Relaxed structures from a DFT study of Pt on Ir's site at the 1/2⟨110⟩ 60° dislocation in Ir (Fm-3m)

They can include metastable forms and reference structures, such as a clean host or a free molecule. Learned potentials proposed many of the starting structures, and made any amorphous part.

The defect in the dipole's cell (Ir629Pt), relaxed in PBEsol with the first 420 atoms held:
630
Lattice="41.2196 0 -0.6772 1.2199 26.5685 0.7014 0 0 8.1259" pbc="T T T"
Ir 34.02 0.874 -0.262
Ir 29.19 1.041 -0.292
Ir 24.336 1.26 -0.314
Ir 35.643 3.057 -0.193
Ir 30.854 3.17 -0.224
Ir 26.027 3.374 -0.24
Ir 32.51 5.323 -0.163
Ir 27.737 5.492 -0.171
Ir 22.82 5.698 -0.175
Ir 37.247 5.254 -0.142
Ir 34.148 7.5 -0.118
Ir 38.822 7.468 -0.115
Ir 29.502 7.641 -0.119
Ir 24.94 7.872 -0.109
Ir 20.484 8.04 -0.073
Ir 35.735 9.694 -0.085
Ir 40.367 9.702 -0.11
Ir 31.114 9.81 -0.072
Ir 26.536 10.019 -0.053
Ir 37.292 11.902 -0.063
Ir 16.011 7.983 0.024
Ir 21.998 10.23 -0.01
Ir 32.693 11.983 -0.032
Ir 28.119 12.183 -0.007
Ir 23.564 12.403 0.025
Ir 34.266 14.157 0.003
Ir 29.71 14.351 0.036
Ir 17.475 10.246 0.074
Ir 19.005 12.484 0.07
Ir 25.146 14.57 0.064
Ir 15.953 14.682 0.139
Ir 20.551 14.695 0.09
Ir 31.289 16.51 0.081
Ir 26.728 16.74 0.107
Ir 22.118 16.889 0.12
Ir 32.864 18.65 0.14
Ir 12.946 10.178 0.213
Ir 14.444 12.432 0.158
Ir 28.342 18.902 0.157
Ir 23.715 19.074 0.159
Ir 30.177 21.048 0.21
Ir 25.382 21.24 0.206
Ir 11.497 7.925 0.259
Ir 31.897 23.159 0.285
Ir 27.056 23.379 0.269
Ir 28.732 25.497 0.338
Ir 23.893 25.694 0.313
Ir 8.376 9.992 0.387
Ir 33.594 25.281 0.363
Ir 2.274 7.549 0.544
Ir 6.922 7.704 0.468
Ir 3.773 9.811 0.503
Ir 0.762 5.301 0.563
Ir 5.506 5.436 0.586
Ir 10.305 5.602 0.677
Ir 12.145 1.304 0.775
Ir 17.028 1.386 0.948
Ir 13.699 3.519 0.879
Ir 21.9 1.357 1.022
Ir 18.641 3.585 1.041
Ir 31.609 0.943 1.074
Ir 26.766 1.15 1.052
Ir 33.252 3.097 1.143
Ir 28.447 3.265 1.122
Ir 23.597 3.489 1.104
Ir 15.245 5.711 1.092
Ir 34.88 5.274 1.2
Ir 39.614 5.263 1.228
Ir 30.131 5.398 1.186
Ir 25.317 5.599 1.183
Ir 20.22 5.746 1.175
Ir 36.484 7.469 1.239
Ir 41.159 7.496 1.235
Ir 31.819 7.558 1.235
Ir 27.206 7.746 1.238
Ir 18.258 8.008 1.315
Ir 22.705 7.995 1.259
Ir 33.421 9.737 1.276
Ir 38.051 9.682 1.26
Ir 28.818 9.905 1.289
Ir 24.265 10.141 1.319
Ir 34.992 11.925 1.309
Ir 30.401 12.073 1.334
Ir 36.546 14.123 1.334
Ir 19.733 10.259 1.379
Ir 25.842 12.299 1.363
Ir 21.284 12.469 1.398
Ir 31.987 14.239 1.375
Ir 27.432 14.466 1.405
Ir 22.851 14.649 1.43
Ir 33.558 16.403 1.414
Ir 13.752 7.978 1.495
Ir 15.216 10.219 1.49
Ir 16.726 12.467 1.462
Ir 13.652 14.636 1.533
Ir 18.251 14.704 1.465
Ir 29.015 16.632 1.451
Ir 24.428 16.827 1.468
Ir 15.171 16.891 1.512
Ir 19.802 16.921 1.481
Ir 30.62 18.785 1.506
Ir 26.037 19 1.513
Ir 16.707 19.131 1.51
Ir 21.382 19.122 1.511
Ir 18.272 21.353 1.531
Ir 15.081 23.522 1.514
Ir 12.154 12.372 1.579
Ir 32.638 20.94 1.566
Ir 27.77 21.151 1.564
Ir 23.007 21.306 1.554
Ir 29.471 23.274 1.63
Ir 24.653 23.467 1.613
Ir 19.867 23.557 1.579
Ir 16.652 25.742 1.564
Ir 21.483 25.749 1.647
Ir 9.222 7.81 1.74
Ir 10.664 10.097 1.656
Ir 34.341 23.053 1.656
Ir 31.159 25.386 1.703
Ir 26.309 25.604 1.682
Ir 6.079 9.893 1.807
Ir 3.131 5.362 1.928
Ir 4.603 7.618 1.871
Ir 1.461 9.747 1.895
Ir 7.892 5.521 1.958
Ir 11.224 3.461 2.081
Ir 14.583 1.353 2.225
Ir 19.468 1.397 2.347
Ir 16.165 3.555 2.34
Ir 12.782 5.647 2.277
Ir 34.02 0.874 2.447
Ir 29.19 1.041 2.416
Ir 24.336 1.26 2.395
Ir 21.138 3.581 2.435
Ir 35.643 3.057 2.515
Ir 30.854 3.17 2.485
Ir 26.027 3.374 2.469
Ir 32.51 5.323 2.546
Ir 27.737 5.492 2.538
Ir 17.706 5.741 2.507
Ir 22.82 5.698 2.534
Ir 37.247 5.254 2.567
Ir 34.148 7.5 2.59
Ir 38.822 7.468 2.594
Ir 29.502 7.641 2.589
Ir 24.94 7.872 2.6
Ir 20.484 8.04 2.636
Ir 35.735 9.694 2.624
Ir 40.367 9.702 2.598
Ir 31.114 9.81 2.636
Ir 37.292 11.902 2.645
Ir 16.011 7.983 2.732
Ir 26.536 10.019 2.656
Ir 21.998 10.23 2.698
Ir 32.693 11.983 2.677
Ir 28.119 12.183 2.702
Ir 23.564 12.403 2.733
Ir 34.266 14.157 2.712
Ir 29.71 14.351 2.745
Ir 17.475 10.246 2.783
Ir 19.005 12.484 2.778
Ir 25.146 14.57 2.772
Ir 15.953 14.682 2.848
Ir 20.551 14.695 2.799
Ir 31.289 16.51 2.79
Ir 26.728 16.74 2.816
Ir 17.486 16.921 2.847
Ir 22.118 16.889 2.828
Ir 32.864 18.65 2.849
Ir 12.946 10.178 2.922
Ir 14.444 12.432 2.867
Ir 28.342 18.902 2.866
Ir 19.045 19.142 2.863
Ir 23.715 19.074 2.867
Ir 30.177 21.048 2.919
Ir 25.382 21.24 2.915
Ir 15.905 21.333 2.87
Ir 20.639 21.343 2.898
Ir 17.475 23.554 2.904
Ir 14.233 25.7 2.857
Ir 11.497 7.925 2.968
Ir 31.897 23.159 2.993
Ir 27.056 23.379 2.977
Ir 22.258 23.529 2.953
Ir 28.732 25.497 3.046
Ir 23.893 25.694 3.022
Ir 19.07 25.762 2.969
Ir 8.376 9.992 3.096
Ir 33.594 25.281 3.072
Ir 6.922 7.704 3.177
Ir 3.773 9.811 3.212
Ir 0.762 5.301 3.272
Ir 5.506 5.436 3.295
Ir 2.274 7.549 3.253
Ir 10.305 5.602 3.386
Ir 12.145 1.304 3.484
Ir 13.699 3.519 3.587
Ir 17.028 1.386 3.657
Ir 21.9 1.357 3.731
Ir 18.641 3.585 3.749
Ir 31.609 0.943 3.783
Ir 26.766 1.15 3.761
Ir 28.447 3.265 3.831
Ir 23.597 3.489 3.813
Ir 15.245 5.711 3.801
Ir 33.252 3.097 3.852
Ir 34.88 5.274 3.908
Ir 39.614 5.263 3.937
Ir 30.131 5.398 3.894
Ir 25.317 5.599 3.892
Ir 20.22 5.746 3.883
Ir 36.484 7.469 3.947
Ir 41.159 7.496 3.944
Ir 31.819 7.558 3.943
Ir 27.206 7.746 3.947
Ir 18.258 8.008 4.023
Ir 22.705 7.995 3.968
Ir 33.421 9.737 3.985
Ir 38.051 9.682 3.968
Ir 28.818 9.905 3.998
Ir 24.265 10.141 4.028
Ir 34.992 11.925 4.018
Ir 30.401 12.073 4.043
Ir 36.546 14.123 4.043
Ir 19.733 10.259 4.088
Ir 25.842 12.299 4.071
Ir 21.284 12.469 4.106
Ir 31.987 14.239 4.084
Ir 27.432 14.466 4.114
Ir 22.851 14.649 4.139
Ir 33.558 16.403 4.122
Ir 13.752 7.978 4.203
Ir 15.216 10.219 4.199
Ir 16.726 12.467 4.17
Ir 13.652 14.636 4.241
Ir 18.251 14.704 4.174
Ir 29.015 16.632 4.16
Ir 24.428 16.827 4.177
Ir 15.171 16.891 4.221
Ir 19.802 16.921 4.19
Ir 30.62 18.785 4.215
Ir 26.037 19 4.222
Ir 16.707 19.132 4.218
Ir 21.382 19.122 4.219
Ir 18.272 21.353 4.239
Ir 15.081 23.522 4.222
Ir 12.154 12.372 4.288
Ir 32.638 20.94 4.275
Ir 27.77 21.151 4.273
Ir 23.007 21.306 4.263
Ir 29.471 23.274 4.339
Ir 24.653 23.467 4.322
Ir 19.867 23.557 4.287
Ir 16.652 25.742 4.273
Ir 9.222 7.81 4.449
Ir 10.664 10.097 4.365
Ir 34.341 23.053 4.365
Ir 31.159 25.386 4.411
Ir 26.309 25.604 4.39
Ir 21.483 25.749 4.355
Ir 6.079 9.893 4.516
Ir 3.131 5.362 4.637
Ir 4.603 7.618 4.579
Ir 1.461 9.747 4.604
Ir 7.892 5.521 4.667
Ir 11.224 3.461 4.79
Ir 14.583 1.353 4.933
Ir 16.165 3.555 5.048
Ir 12.782 5.647 4.985
Ir 29.19 1.041 5.125
Ir 24.336 1.26 5.103
Ir 19.468 1.397 5.056
Ir 21.138 3.581 5.144
Ir 34.02 0.874 5.156
Ir 35.643 3.057 5.224
Ir 30.854 3.17 5.194
Ir 26.027 3.374 5.178
Ir 27.737 5.492 5.246
Ir 17.706 5.741 5.216
Ir 22.82 5.698 5.243
Ir 32.51 5.323 5.254
Ir 37.247 5.254 5.275
Ir 34.148 7.5 5.299
Ir 38.822 7.468 5.302
Ir 29.502 7.641 5.298
Ir 24.94 7.872 5.308
Ir 20.484 8.04 5.344
Ir 35.735 9.694 5.333
Ir 40.367 9.702 5.307
Ir 31.114 9.81 5.345
Ir 16.011 7.983 5.441
Ir 26.536 10.019 5.365
Ir 21.998 10.23 5.407
Ir 37.292 11.902 5.354
Ir 32.693 11.983 5.385
Ir 28.119 12.183 5.411
Ir 23.564 12.403 5.442
Ir 34.266 14.157 5.42
Ir 17.475 10.246 5.492
Ir 19.005 12.484 5.487
Ir 29.71 14.351 5.454
Ir 25.146 14.57 5.481
Ir 20.551 14.695 5.508
Ir 31.289 16.51 5.499
Ir 26.728 16.74 5.525
Ir 22.118 16.889 5.537
Ir 12.946 10.178 5.63
Ir 14.444 12.432 5.576
Ir 15.953 14.682 5.556
Ir 17.486 16.921 5.556
Ir 32.864 18.65 5.557
Ir 28.342 18.902 5.574
Ir 19.045 19.142 5.572
Ir 23.715 19.074 5.576
Ir 30.177 21.048 5.628
Ir 25.382 21.24 5.623
Ir 15.905 21.333 5.579
Ir 20.639 21.343 5.607
Ir 17.475 23.554 5.613
Ir 14.233 25.7 5.565
Ir 11.497 7.925 5.676
Ir 31.897 23.159 5.702
Ir 27.056 23.379 5.686
Ir 22.258 23.529 5.662
Ir 23.893 25.694 5.73
Ir 19.07 25.762 5.678
Ir 8.376 9.992 5.804
Ir 33.594 25.281 5.78
Ir 28.732 25.497 5.755
Ir 6.922 7.704 5.885
Ir 3.773 9.811 5.921
Ir 0.762 5.301 5.981
Ir 5.506 5.436 6.003
Ir 2.274 7.549 5.961
Ir 10.305 5.602 6.094
Ir 12.145 1.304 6.192
Ir 13.699 3.519 6.296
Ir 17.028 1.386 6.366
Ir 21.9 1.357 6.439
Ir 31.609 0.943 6.492
Ir 26.766 1.15 6.47
Ir 28.447 3.265 6.539
Ir 23.597 3.489 6.521
Ir 18.641 3.585 6.458
Ir 15.245 5.711 6.509
Ir 33.252 3.097 6.561
Ir 34.88 5.274 6.617
Ir 39.614 5.263 6.645
Ir 30.131 5.398 6.603
Ir 25.317 5.599 6.6
Ir 20.22 5.746 6.592
Ir 36.484 7.469 6.656
Ir 41.159 7.496 6.652
Ir 31.819 7.558 6.652
Ir 27.206 7.746 6.655
Ir 18.258 8.008 6.732
Ir 22.705 7.995 6.677
Ir 33.421 9.737 6.694
Ir 38.051 9.682 6.677
Ir 28.818 9.905 6.707
Ir 24.265 10.141 6.737
Ir 34.992 11.925 6.726
Ir 19.733 10.259 6.796
Ir 30.401 12.073 6.752
Ir 25.842 12.299 6.78
Ir 21.284 12.469 6.815
Ir 36.546 14.123 6.752
Ir 31.987 14.239 6.792
Ir 27.432 14.466 6.823
Ir 22.851 14.649 6.848
Ir 33.558 16.403 6.831
Ir 13.752 7.978 6.912
Ir 15.216 10.219 6.908
Ir 16.726 12.467 6.879
Ir 18.251 14.704 6.882
Ir 29.015 16.632 6.869
Ir 24.428 16.827 6.886
Ir 15.171 16.891 6.929
Ir 19.802 16.921 6.899
Ir 30.62 18.785 6.923
Ir 26.037 19 6.931
Ir 16.707 19.132 6.927
Ir 21.382 19.122 6.928
Ir 18.272 21.353 6.948
Ir 15.081 23.522 6.931
Ir 12.154 12.372 6.997
Ir 13.652 14.636 6.95
Ir 32.638 20.94 6.983
Ir 27.77 21.151 6.981
Ir 23.007 21.306 6.971
Ir 29.471 23.274 7.048
Ir 24.653 23.467 7.03
Ir 19.867 23.557 6.996
Ir 16.652 25.742 6.982
Ir 10.664 10.097 7.074
Ir 34.341 23.053 7.074
Ir 31.159 25.386 7.12
Ir 26.309 25.604 7.099
Ir 21.483 25.749 7.064
Ir 9.222 7.81 7.158
Ir 6.079 9.893 7.224
Ir 3.131 5.362 7.346
Ir 4.603 7.618 7.288
Ir 1.461 9.747 7.313
Ir 7.892 5.521 7.376
Ir 11.224 3.461 7.498
Ir 14.583 1.353 7.642
Ir 12.782 5.647 7.694
Ir 19.468 1.397 7.765
Ir 16.165 3.555 7.757
Ir 21.138 3.581 7.852
Ir 17.706 5.741 7.925
Ir 17.486 16.921 8.265
Ir 19.045 19.142 8.28
Ir 15.905 21.333 8.287
Ir 20.639 21.343 8.316
Ir 17.475 23.554 8.321
Ir 14.233 25.7 8.274
Ir 22.258 23.529 8.371
Ir 19.07 25.762 8.387
Ir 38.846 0.857 -0.2
Ir 40.429 3.068 -0.135
Ir 38.825 14.132 -0.051
Ir 40.343 16.379 -0.07
Ir 35.823 16.353 0.03
Ir 41.806 18.641 -0.038
Ir 37.311 18.58 0.094
Ir 11.352 14.57 0.231
Ir 35.217 20.876 0.216
Ir 9.859 12.287 0.305
Ir 40.214 20.883 0.256
Ir 36.827 23.019 0.335
Ir 5.271 12.089 0.45
Ir 6.762 14.382 0.364
Ir 41.762 23.079 0.433
Ir 38.457 25.217 0.42
Ir 2.172 14.21 0.52
Ir 3.667 16.475 0.453
Ir 2.46 0.946 0.601
Ir 3.995 3.189 0.606
Ir 0.67 11.952 0.555
Ir 7.289 1.119 0.677
Ir 8.803 3.365 0.668
Ir 36.43 0.848 1.116
Ir 38.033 3.05 1.184
Ir 39.59 11.912 1.267
Ir 41.105 14.162 1.258
Ir 38.084 16.353 1.341
Ir 2.127 25.275 1.264
Ir 39.548 18.618 1.402
Pt 3.975 20.976 1.353
Ir 5.496 23.214 1.39
Ir 6.984 25.449 1.382
Ir 35.088 18.575 1.476
Ir 12.039 19.035 1.537
Ir 8.796 21.141 1.486
Ir 13.538 21.286 1.506
Ir 10.292 23.388 1.456
Ir 11.82 25.63 1.454
Ir 9.055 14.483 1.648
Ir 10.548 16.767 1.586
Ir 7.402 18.868 1.63
Ir 37.756 20.859 1.581
Ir 7.565 12.186 1.737
Ir 5.954 16.572 1.718
Ir 39.304 23.043 1.73
Ir 36.025 25.22 1.742
Ir 4.467 14.284 1.799
Ir 40.898 25.244 1.827
Ir 0.046 0.887 1.9
Ir 1.602 3.117 1.932
Ir 2.972 12.01 1.862
Ir 1.388 16.412 1.893
Ir 2.84 18.632 1.866
Ir 4.873 1.029 1.995
Ir 6.398 3.273 1.989
Ir 9.718 1.218 2.071
Ir 1.411 20.925 2.359
Ir 38.845 0.858 2.509
Ir 40.428 3.07 2.574
Ir 40.342 16.377 2.639
Ir 38.825 14.132 2.657
Ir 35.823 16.353 2.739
Ir 41.806 18.63 2.669
Ir 3.024 23.114 2.656
Ir 4.555 25.348 2.692
Ir 37.31 18.58 2.803
Ir 6.434 21.044 2.838
Ir 7.891 23.302 2.782
Ir 12.688 23.464 2.838
Ir 9.408 25.545 2.772
Ir 11.352 14.569 2.94
Ir 12.858 16.839 2.897
Ir 9.715 18.958 2.927
Ir 14.372 19.094 2.872
Ir 35.209 20.875 2.925
Ir 11.168 21.22 2.851
Ir 9.859 12.286 3.014
Ir 8.247 16.678 2.998
Ir 40.227 20.882 2.966
Ir 36.823 23.016 3.044
Ir 6.761 14.383 3.074
Ir 5.112 18.747 3.086
Ir 41.765 23.074 3.144
Ir 38.458 25.216 3.128
Ir 5.27 12.089 3.159
Ir 2.172 14.209 3.229
Ir 3.667 16.468 3.164
Ir 2.462 0.946 3.309
Ir 3.996 3.189 3.314
Ir 0.671 11.952 3.264
Ir 7.292 1.122 3.386
Ir 8.802 3.365 3.377
Ir 36.429 0.848 3.825
Ir 38.034 3.049 3.892
Ir 39.59 11.913 3.975
Ir 41.105 14.16 3.967
Ir 2.128 25.271 3.966
Ir 38.085 16.354 4.05
Ir 39.55 18.618 4.111
Ir 4.004 20.974 4.079
Ir 5.481 23.206 4.094
Ir 6.988 25.452 4.091
Ir 35.088 18.574 4.186
Ir 12.04 19.035 4.245
Ir 8.794 21.141 4.196
Ir 13.539 21.286 4.215
Ir 10.291 23.389 4.166
Ir 11.819 25.63 4.163
Ir 10.548 16.768 4.295
Ir 7.401 18.867 4.341
Ir 37.769 20.858 4.289
Ir 7.566 12.184 4.445
Ir 9.055 14.482 4.357
Ir 5.953 16.577 4.425
Ir 39.307 23.046 4.438
Ir 4.466 14.285 4.509
Ir 36.024 25.22 4.45
Ir 40.898 25.246 4.533
Ir 0.05 0.881 4.608
Ir 1.601 3.117 4.64
Ir 2.972 12.011 4.571
Ir 1.387 16.409 4.603
Ir 2.847 18.648 4.563
Ir 4.874 1.03 4.705
Ir 6.398 3.273 4.698
Ir 9.718 1.218 4.78
Ir 1.471 20.931 5.072
Ir 38.845 0.858 5.217
Ir 40.428 3.069 5.283
Ir 40.344 16.38 5.348
Ir 38.825 14.133 5.366
Ir 35.823 16.353 5.447
Ir 41.812 18.638 5.373
Ir 3.036 23.111 5.356
Ir 4.559 25.351 5.401
Ir 37.31 18.582 5.512
Ir 6.399 21.053 5.532
Ir 7.887 23.302 5.49
Ir 12.688 23.463 5.547
Ir 9.406 25.544 5.481
Ir 11.352 14.569 5.648
Ir 12.858 16.839 5.606
Ir 9.714 18.958 5.635
Ir 14.371 19.094 5.581
Ir 35.207 20.875 5.633
Ir 11.163 21.22 5.559
Ir 9.859 12.286 5.723
Ir 8.247 16.676 5.706
Ir 40.223 20.884 5.672
Ir 6.761 14.385 5.782
Ir 5.105 18.757 5.799
Ir 36.824 23.016 5.751
Ir 41.762 23.081 5.848
Ir 38.458 25.216 5.836
Ir 5.271 12.089 5.867
Ir 2.172 14.21 5.938
Ir 3.665 16.476 5.871
Ir 2.462 0.946 6.018
Ir 3.996 3.189 6.024
Ir 0.671 11.952 5.973
Ir 7.291 1.121 6.094
Ir 8.802 3.365 6.086
Ir 36.429 0.848 6.533
Ir 38.033 3.05 6.601
Ir 39.59 11.914 6.684
Ir 41.104 14.161 6.675
Ir 3.947 20.991 6.74
Ir 2.128 25.277 6.68
Ir 38.085 16.354 6.759
Ir 39.55 18.619 6.818
Ir 5.474 23.199 6.817
Ir 6.983 25.449 6.799
Ir 35.088 18.574 6.894
Ir 8.788 21.141 6.906
Ir 13.539 21.286 6.923
Ir 10.292 23.388 6.874
Ir 11.819 25.629 6.872
Ir 10.548 16.768 7.003
Ir 7.403 18.864 7.046
Ir 12.039 19.035 6.953
Ir 37.76 20.859 6.998
Ir 9.056 14.481 7.065
Ir 5.952 16.577 7.134
Ir 39.305 23.045 7.146
Ir 7.566 12.185 7.154
Ir 4.466 14.286 7.217
Ir 36.024 25.22 7.159
Ir 40.897 25.246 7.242
Ir 0.047 0.886 7.315
Ir 1.602 3.118 7.349
Ir 2.972 12.011 7.28
Ir 1.388 16.413 7.311
Ir 2.844 18.66 7.286
Ir 4.873 1.029 7.413
Ir 6.397 3.273 7.407
Ir 9.718 1.218 7.489
Ir 1.42 20.93 7.775
Ir 3.005 23.125 8.047
Ir 4.553 25.348 8.11
Ir 6.423 21.049 8.237
Ir 7.89 23.303 8.198
Ir 9.408 25.545 8.19
Ir 12.858 16.839 8.314
Ir 9.715 18.959 8.343
Ir 14.371 19.094 8.289
Ir 11.171 21.22 8.266
Ir 12.689 23.464 8.255
Ir 8.247 16.678 8.414
Ir 5.118 18.736 8.497
